Relaxed point defects in Y5Sb3 (P63/mcm)

Each is one defect in a periodic cell, named by the atoms that it adds and removes. Nearby atoms may have rearranged, and its site needn't be the most stable one. Unless it was free, the lattice is the bulk crystal's, which may come from another functional.

One Y vacancy (Sb18Y29, net moment 5.6 μB), relaxed in r2SCAN:
47
Lattice="8.984 0 -6.3307 -4.492 7.7804 -6.3307 4.492 7.7804 6.3307" pbc="T T T"
Sb 7.228 3.003 -7.903
Y 5.618 5.845 -7.898
Sb -1.018 7.776 -7.906
Y 2.266 7.789 -7.908
Y 5.615 9.721 -7.927
Sb 7.225 12.556 -7.946
Y 0 5.187 -6.304
Y 0.025 10.359 -6.331
Y 7.87 1.943 -4.763
Sb 6.214 4.758 -4.759
Y 6.731 7.773 -4.763
Sb 9.997 7.8 -4.759
Y 3.371 9.703 -4.754
Sb 6.225 10.791 -4.756
Sb 1.741 12.555 -4.756
Y 7.879 13.629 -4.754
Sb 1.723 3.026 -4.715
Y 3.373 5.838 -4.735
Y -2.25 7.782 -4.735
Sb 1.01 7.759 -4.715
Y 8.984 5.187 -3.352
Y 4.492 2.594 -3.165
Y -0.001 10.374 -3.165
Y 8.985 10.374 -3.165
Y 4.492 12.967 -3.165
Y 0 5.187 -2.979
Y 1.114 1.943 -1.567
Sb 7.261 3.026 -1.615
Sb 2.77 4.758 -1.572
Y 5.611 5.838 -1.596
Sb -1.013 7.8 -1.572
Y 2.253 7.773 -1.567
Sb 7.974 7.759 -1.615
Y 11.234 7.782 -1.596
Y 5.613 9.703 -1.577
Sb 2.759 10.791 -1.575
Sb 7.243 12.555 -1.575
Y 1.105 13.629 -1.577
Y 8.984 5.187 -0.027
Y 0 10.403 0
Y 8.959 10.359 0
Sb 1.756 3.003 1.572
Y 3.366 5.845 1.567
Y 6.718 7.789 1.577
Sb 10.002 7.776 1.575
Y 3.369 9.721 1.596
Sb 1.759 12.556 1.615

One Sb vacancy (Sb17Y30, net moment 9.6 μB), relaxed in r2SCAN:
47
Lattice="8.984 0 -6.3307 -4.492 7.7804 -6.3307 4.492 7.7804 6.3307" pbc="T T T"
Y 2.295 7.78 -8.001
Sb 7.25 3.02 -7.924
Y 5.609 5.85 -7.917
Sb -0.986 7.78 -7.869
Y 5.609 9.711 -7.917
Sb 7.25 12.541 -7.924
Y 4.483 2.607 -6.342
Y 0.031 5.24 -6.329
Y 8.971 5.191 -6.332
Y 0.031 10.321 -6.329
Y 8.971 10.37 -6.332
Y 7.864 1.948 -4.767
Sb 6.194 4.782 -4.751
Sb 6.194 10.779 -4.751
Y 7.864 13.613 -4.767
Sb 1.736 3.02 -4.748
Y 3.308 5.93 -4.746
Y -2.285 7.78 -4.748
Y 6.722 7.78 -4.75
Sb 9.995 7.78 -4.735
Y 3.308 9.631 -4.746
Sb 1.736 12.541 -4.748
Y 4.48 2.599 -3.165
Y 0.032 5.233 -3.158
Y 8.974 5.186 -3.166
Y 0.032 10.328 -3.158
Y 8.974 10.374 -3.166
Y 4.48 12.962 -3.165
Y 1.12 1.937 -1.582
Sb 7.246 3.009 -1.603
Sb 2.762 4.76 -1.553
Y 5.612 5.838 -1.58
Sb -0.984 7.78 -1.632
Sb 7.966 7.78 -1.582
Y 11.243 7.78 -1.586
Y 5.612 9.723 -1.58
Sb 2.762 10.801 -1.553
Sb 7.246 12.552 -1.603
Y 1.12 13.623 -1.582
Y 2.298 7.78 -1.499
Y 8.975 5.173 -0.012
Sb 1.748 3.013 1.584
Y 3.374 5.836 1.595
Y 6.726 7.78 1.584
Sb 9.994 7.78 1.563
Y 3.374 9.724 1.595
Sb 1.748 12.548 1.584
